Relaxed structures from a DFT study of CH3C(CH)OH adsorbed on Al/Co-terminated CoAl(110)

They can include metastable forms and reference structures, such as a clean host or a free molecule. Learned potentials proposed many of the starting structures, and made any amorphous part.

A slab (Al32C3Co32H5O), relaxed in rev-vdW-DF2 with the first 32 atoms held:
73
Lattice="9.8332 0 0 -3.2777 9.2708 0 0 0 25" pbc="T T F"
Al 0 0 6
Co 2.458 0 6
Al 4.917 0 6
Co 7.375 0 6
Co -0.819 2.318 6
Al 1.639 2.318 6
Co 4.097 2.318 6
Al 6.555 2.318 6
Al -1.639 4.635 6
Co 0.819 4.635 6
Al 3.278 4.635 6
Co 5.736 4.635 6
Co -2.458 6.953 6
Al 0 6.953 6
Co 2.458 6.953 6
Al 4.917 6.953 6
Co 0.819 1.159 8.007
Al 3.278 1.159 8.007
Co 5.736 1.159 8.007
Al 8.194 1.159 8.007
Al 0 3.477 8.007
Co 2.458 3.477 8.007
Al 4.917 3.477 8.007
Co 7.375 3.477 8.007
Co -0.819 5.794 8.007
Al 1.639 5.794 8.007
Co 4.097 5.794 8.007
Al 6.555 5.794 8.007
Al -1.639 8.112 8.007
Co 0.819 8.112 8.007
Al 3.278 8.112 8.007
Co 5.736 8.112 8.007
Al 0.002 0.009 10.05
Co 2.456 0.018 10.036
Co -0.805 2.313 10.003
Al 1.644 2.315 10.028
Co 4.091 2.32 10.014
Al 6.557 2.321 9.987
Co 0.822 4.631 9.998
Al 3.277 4.633 10.029
Co 5.727 4.637 9.998
Al 8.18 4.645 10.016
Al -0.005 6.948 9.988
Co 2.462 6.942 9.993
Al 4.913 6.952 10.014
Co 7.364 6.961 9.991
Al 1.648 9.264 10.022
Co 4.107 9.268 9.992
Co 5.8 1.19 11.911
Co 7.333 3.447 11.922
Co -0.802 5.833 11.928
Co 4.102 5.804 11.948
Co 0.804 8.041 11.91
Co 2.422 3.401 12.024
Co 5.713 8.086 11.953
Co 0.852 1.235 12.104
Al 8.218 1.153 12.116
Al -0.092 3.535 12.066
Al 1.649 5.756 12.146
Al 6.572 5.774 12.132
Al -1.661 8.116 12.086
Al 3.249 8.12 12.129
Al 3.411 1.107 12.188
Al 4.887 3.479 12.15
C 1.343 2.677 13.472
C 1.522 1.357 14.01
O 2.953 1.007 14.133
H 0.615 3.254 14.096
H 3.041 0.052 14.366
H -0.285 1.16 15.148
C 0.765 0.84 15.203
H -2.507 9.01 15.243
H 1.21 1.228 16.136

A slab (Al32C3Co32H5O), relaxed in rev-vdW-DF2 with the first 32 atoms held:
73
Lattice="9.8332 0 0 -3.2777 9.2708 0 0 0 25" pbc="T T F"
Al 0 0 6
Co 2.458 0 6
Al 4.917 0 6
Co 7.375 0 6
Co -0.819 2.318 6
Al 1.639 2.318 6
Co 4.097 2.318 6
Al 6.555 2.318 6
Al -1.639 4.635 6
Co 0.819 4.635 6
Al 3.278 4.635 6
Co 5.736 4.635 6
Co -2.458 6.953 6
Al 0 6.953 6
Co 2.458 6.953 6
Al 4.917 6.953 6
Co 0.819 1.159 8.007
Al 3.278 1.159 8.007
Co 5.736 1.159 8.007
Al 8.194 1.159 8.007
Al 0 3.477 8.007
Co 2.458 3.477 8.007
Al 4.917 3.477 8.007
Co 7.375 3.477 8.007
Co -0.819 5.794 8.007
Al 1.639 5.794 8.007
Co 4.097 5.794 8.007
Al 6.555 5.794 8.007
Al -1.639 8.112 8.007
Co 0.819 8.112 8.007
Al 3.278 8.112 8.007
Co 5.736 8.112 8.007
Co 7.368 0.007 9.998
Al 1.649 2.311 10.016
Co 4.105 2.312 9.996
Al 6.555 2.321 10.039
Co 9.002 2.326 10.012
Al -1.631 4.639 10.004
Co 0.825 4.641 9.995
Al 3.284 4.635 10.003
Co 5.754 4.642 10.016
Al 0 6.948 10.03
Co 7.373 6.942 10.006
Co 2.452 6.952 10
Al 4.907 6.96 10.017
Co -0.817 9.262 9.997
Al 1.637 9.264 10.022
Al 6.553 9.269 10.002
Co 0.821 1.122 11.93
Co 2.505 3.48 11.934
Co 4.083 5.771 11.93
Co 5.745 8.134 11.927
Co 5.73 1.137 11.951
Co 7.456 3.517 12.017
Co -0.827 5.676 12.012
Co 0.818 8.098 11.96
Al 3.27 1.151 12.136
Al 8.198 1.16 12.134
Al 0.108 3.422 12.096
Al 4.942 3.473 12.104
Al -1.637 8.08 12.105
Al 3.291 8.093 12.137
Al 1.632 5.781 12.152
Al 6.491 5.854 12.168
C 7.927 4.884 13.454
H 7.647 3.712 13.63
H -0.829 6.797 14.32
C 7.789 5.406 14.731
O -1.406 6.534 15.091
H 6.435 3.928 15.506
C 6.981 4.819 15.838
H 6.257 5.565 16.204
H 7.631 4.554 16.687

A slab (Al32C3Co32H5O), relaxed in rev-vdW-DF2 with the first 32 atoms held:
73
Lattice="9.8332 0 0 -3.2777 9.2708 0 0 0 25" pbc="T T F"
Al 0 0 6
Co 2.458 0 6
Al 4.917 0 6
Co 7.375 0 6
Co -0.819 2.318 6
Al 1.639 2.318 6
Co 4.097 2.318 6
Al 6.555 2.318 6
Al -1.639 4.635 6
Co 0.819 4.635 6
Al 3.278 4.635 6
Co 5.736 4.635 6
Co -2.458 6.953 6
Al 0 6.953 6
Co 2.458 6.953 6
Al 4.917 6.953 6
Co 0.819 1.159 8.007
Al 3.278 1.159 8.007
Co 5.736 1.159 8.007
Al 8.194 1.159 8.007
Al 0 3.477 8.007
Co 2.458 3.477 8.007
Al 4.917 3.477 8.007
Co 7.375 3.477 8.007
Co -0.819 5.794 8.007
Al 1.639 5.794 8.007
Co 4.097 5.794 8.007
Al 6.555 5.794 8.007
Al -1.639 8.112 8.007
Co 0.819 8.112 8.007
Al 3.278 8.112 8.007
Co 5.736 8.112 8.007
Al 0.003 0.001 10.039
Co 2.459 0.019 10.015
Co -0.808 2.309 10.012
Al 1.64 2.326 10.004
Co 4.088 2.312 10.006
Al 6.555 2.315 10.002
Co 0.823 4.642 9.996
Al 3.273 4.633 10.031
Co 5.727 4.635 9.997
Al 8.185 4.642 10.016
Co 2.46 6.947 10
Al 4.911 6.949 10.022
Al -0.003 6.958 10.003
Co 7.367 6.959 9.996
Al 1.649 9.263 10.017
Co 4.106 9.266 9.998
Co 5.755 1.175 11.927
Co 7.339 3.465 11.93
Co -0.832 5.839 11.934
Co 0.803 8.09 11.93
Co 0.831 1.249 12.017
Co 2.349 3.429 12.013
Co 4.084 5.788 11.96
Co 5.717 8.098 11.951
Al 8.194 1.162 12.134
Al 4.886 3.468 12.105
Al -0.088 3.559 12.096
Al 6.551 5.784 12.136
Al -1.65 8.134 12.103
Al 3.255 8.118 12.137
Al 3.356 1.117 12.166
Al 1.629 5.783 12.153
C 1.966 2.145 13.453
H 0.953 1.492 13.631
H 3.418 3.788 14.327
C 2.511 2.177 14.728
O 3.366 3.149 15.091
H 1.57 0.402 15.49
C 2.232 1.209 15.827
H 3.177 0.77 16.183
H 1.771 1.726 16.683
